Relaxed structures: P6/mmm VB2(10-11) on R-3m Bi(0001)

6 cells of VB2(10-11) on 4 of Bi(0001), with [10-1-2] along [10-10]; the film is strained by +1.0% and −1.2% in the plane and +0.3% along its normal. The learned potential PET-MAD placed the film on the substrate, for up to three pairs of terminations. DFT then relaxed up to 6 Å on each side of the interface, with the rest of the substrate held and the rest of the film rigid, and the same atoms of each slab alone.

The interface (72 B, 24 Bi and 36 V atoms), relaxed in r2SCAN+rVV10:
132
Lattice="0 7.8353 0 -9.0474 0 0 0 0 35.84" pbc="T T F"
Bi -4.53 2.616 6.695
Bi -0.006 2.616 6.695
Bi -6.792 6.534 6.695
Bi -2.268 6.534 6.695
Bi -4.531 0.007 8.295
Bi -0.007 0.007 8.295
Bi -6.793 3.924 8.295
Bi -2.269 3.924 8.295
Bi -6.788 1.305 10.842
Bi -2.265 1.305 10.842
Bi -4.527 5.223 10.842
Bi -0.003 5.223 10.842
Bi -9.041 2.624 12.448
Bi -6.798 6.535 12.445
Bi -4.538 2.645 12.478
Bi -2.26 6.57 12.497
Bi -2.282 3.809 14.7
Bi -4.548 7.743 14.717
Bi -0.021 7.787 14.921
Bi -6.814 3.885 14.988
Bi -2.366 1.266 16.357
Bi -4.434 5.197 16.369
Bi -6.744 1.275 16.541
Bi -0.128 5.197 16.495
B -7.125 2.924 18.791
B -4.108 2.891 18.772
B -1.095 2.897 18.784
B -8.632 6.839 18.789
B -5.614 6.818 18.786
B -2.6 6.809 18.77
V -8.63 1.262 19.192
V -5.625 1.26 19.179
V -2.594 1.264 19.155
B -8.633 3.491 19.225
B -5.616 3.499 19.221
B -2.602 3.503 19.222
V -7.126 5.18 19.194
V -4.117 5.182 19.156
V -1.08 5.178 19.174
B -7.124 7.408 19.225
B -4.107 7.421 19.222
B -1.093 7.419 19.22
B -7.124 0.642 20.689
B -4.108 0.645 20.684
B -1.093 0.643 20.686
B -8.632 4.56 20.689
B -5.616 4.56 20.687
B -2.601 4.563 20.683
V -2.603 6.798 21.049
V -7.121 2.878 21.064
V -4.105 2.881 21.05
V -1.099 2.881 21.058
V -8.636 6.795 21.064
V -5.61 6.797 21.059
B -8.632 1.207 21.357
B -5.616 1.205 21.358
B -2.601 1.204 21.358
B -7.125 5.124 21.359
B -4.108 5.122 21.358
B -1.093 5.123 21.358
B -8.633 2.32 22.666
B -5.616 2.321 22.666
B -2.601 2.323 22.665
B -7.125 6.238 22.666
B -4.108 6.241 22.665
B -1.094 6.239 22.665
V -7.124 0.636 23.007
V -4.109 0.636 23.01
V -1.093 0.635 23.008
V -8.633 4.553 23.007
V -5.616 4.552 23.008
V -2.601 4.554 23.01
B -7.125 2.874 23.317
B -4.109 2.874 23.317
B -1.093 2.874 23.317
B -8.633 6.792 23.317
B -5.617 6.792 23.317
B -2.601 6.792 23.317
B -8.633 0.068 24.63
B -5.617 0.068 24.63
B -2.601 0.068 24.63
B -7.125 3.986 24.63
B -4.109 3.986 24.63
B -1.093 3.986 24.63
V -8.633 2.303 24.957
V -5.617 2.303 24.957
V -2.601 2.303 24.957
V -7.125 6.221 24.957
V -4.109 6.221 24.957
V -1.093 6.221 24.957
B -7.125 0.612 25.276
B -4.109 0.612 25.276
B -1.093 0.612 25.276
B -8.633 4.53 25.276
B -5.617 4.53 25.276
B -2.601 4.53 25.276
B -7.124 1.718 26.592
B -4.109 1.718 26.592
B -1.093 1.718 26.592
B -8.632 5.636 26.592
B -5.616 5.636 26.592
B -2.601 5.636 26.592
V -8.632 0.036 26.878
V -5.616 0.036 26.878
V -2.6 0.036 26.878
V -7.124 3.954 26.878
V -4.108 3.954 26.878
V -1.092 3.954 26.878
B -8.632 2.275 27.253
B -5.616 2.275 27.253
B -2.601 2.275 27.253
B -7.124 6.193 27.253
B -4.108 6.193 27.253
B -1.093 6.193 27.253
V -7.125 1.635 28.754
V -4.109 1.635 28.754
V -1.093 1.635 28.754
B -8.632 3.319 28.76
B -5.617 3.319 28.76
B -2.601 3.319 28.76
V -8.633 5.553 28.754
V -5.617 5.553 28.754
V -2.601 5.553 28.754
B -7.125 7.237 28.76
B -4.109 7.237 28.76
B -1.093 7.237 28.76
B -8.631 0.026 29.175
B -5.616 0.026 29.175
B -2.6 0.026 29.175
B -7.123 3.944 29.175
B -4.108 3.944 29.175
B -1.092 3.944 29.175

The strained slab of P6/mmm VB2(10-11) alone (72 B and 36 V atoms), relaxed in r2SCAN+rVV10:
108
Lattice="0 7.8353 0 -9.0474 0 0 0 0 24" pbc="T T F"
B -7.131 2.872 6.807
B -4.115 2.872 6.807
B -1.099 2.872 6.807
B -8.639 6.79 6.807
B -5.623 6.79 6.807
B -2.607 6.79 6.807
V -8.639 1.246 7.213
V -5.623 1.246 7.213
V -2.607 1.246 7.213
B -8.639 3.488 7.178
B -5.623 3.488 7.179
B -2.607 3.488 7.179
V -7.131 5.163 7.213
V -4.115 5.163 7.213
V -1.099 5.163 7.213
B -7.131 7.405 7.179
B -4.115 7.405 7.178
B -1.099 7.405 7.179
B -7.131 0.61 8.704
B -4.115 0.61 8.704
B -1.099 0.61 8.704
B -8.639 4.528 8.704
B -5.623 4.528 8.704
B -2.607 4.528 8.704
V -7.131 2.854 9.084
V -4.115 2.854 9.084
V -1.099 2.854 9.084
V -8.639 6.772 9.084
V -5.623 6.772 9.084
V -2.607 6.772 9.084
B -8.639 1.178 9.381
B -5.623 1.178 9.381
B -2.607 1.178 9.381
B -7.131 5.096 9.381
B -4.115 5.096 9.381
B -1.099 5.096 9.381
B -8.639 2.296 10.686
B -5.623 2.296 10.686
B -2.607 2.296 10.686
B -7.131 6.213 10.686
B -4.115 6.213 10.686
B -1.099 6.213 10.686
V -7.131 0.611 11.028
V -4.115 0.611 11.028
V -1.099 0.611 11.028
V -8.639 4.529 11.028
V -5.623 4.529 11.028
V -2.607 4.529 11.028
B -7.131 2.85 11.339
B -4.115 2.85 11.339
B -1.099 2.85 11.339
B -8.639 6.767 11.339
B -5.623 6.767 11.339
B -2.607 6.767 11.339
B -8.639 0.044 12.652
B -5.623 0.044 12.652
B -2.607 0.044 12.652
B -7.131 3.961 12.652
B -4.115 3.961 12.652
B -1.099 3.961 12.652
V -8.639 2.279 12.979
V -5.623 2.279 12.979
V -2.607 2.279 12.979
V -7.131 6.197 12.979
V -4.115 6.197 12.979
V -1.099 6.197 12.979
B -7.131 0.588 13.297
B -4.116 0.588 13.297
B -1.1 0.588 13.297
B -8.639 4.505 13.297
B -5.624 4.505 13.297
B -2.608 4.505 13.297
B -7.131 1.693 14.613
B -4.115 1.693 14.613
B -1.099 1.693 14.613
B -8.639 5.611 14.613
B -5.623 5.611 14.613
B -2.607 5.611 14.613
V -8.638 0.012 14.9
V -5.622 0.012 14.9
V -2.607 0.012 14.9
V -7.13 3.93 14.9
V -4.114 3.93 14.9
V -1.099 3.93 14.9
B -8.639 2.251 15.275
B -5.623 2.251 15.275
B -2.607 2.251 15.275
B -7.131 6.168 15.275
B -4.115 6.168 15.275
B -1.099 6.168 15.275
V -7.131 1.611 16.776
V -4.115 1.611 16.776
V -1.099 1.611 16.776
B -8.639 3.295 16.782
B -5.623 3.295 16.782
B -2.607 3.295 16.782
V -8.639 5.528 16.776
V -5.623 5.528 16.776
V -2.607 5.528 16.776
B -7.131 7.213 16.782
B -4.115 7.213 16.782
B -1.099 7.213 16.782
B -8.638 0.002 17.197
B -5.622 0.002 17.197
B -2.606 0.002 17.197
B -7.13 3.92 17.197
B -4.114 3.92 17.197
B -1.098 3.92 17.197
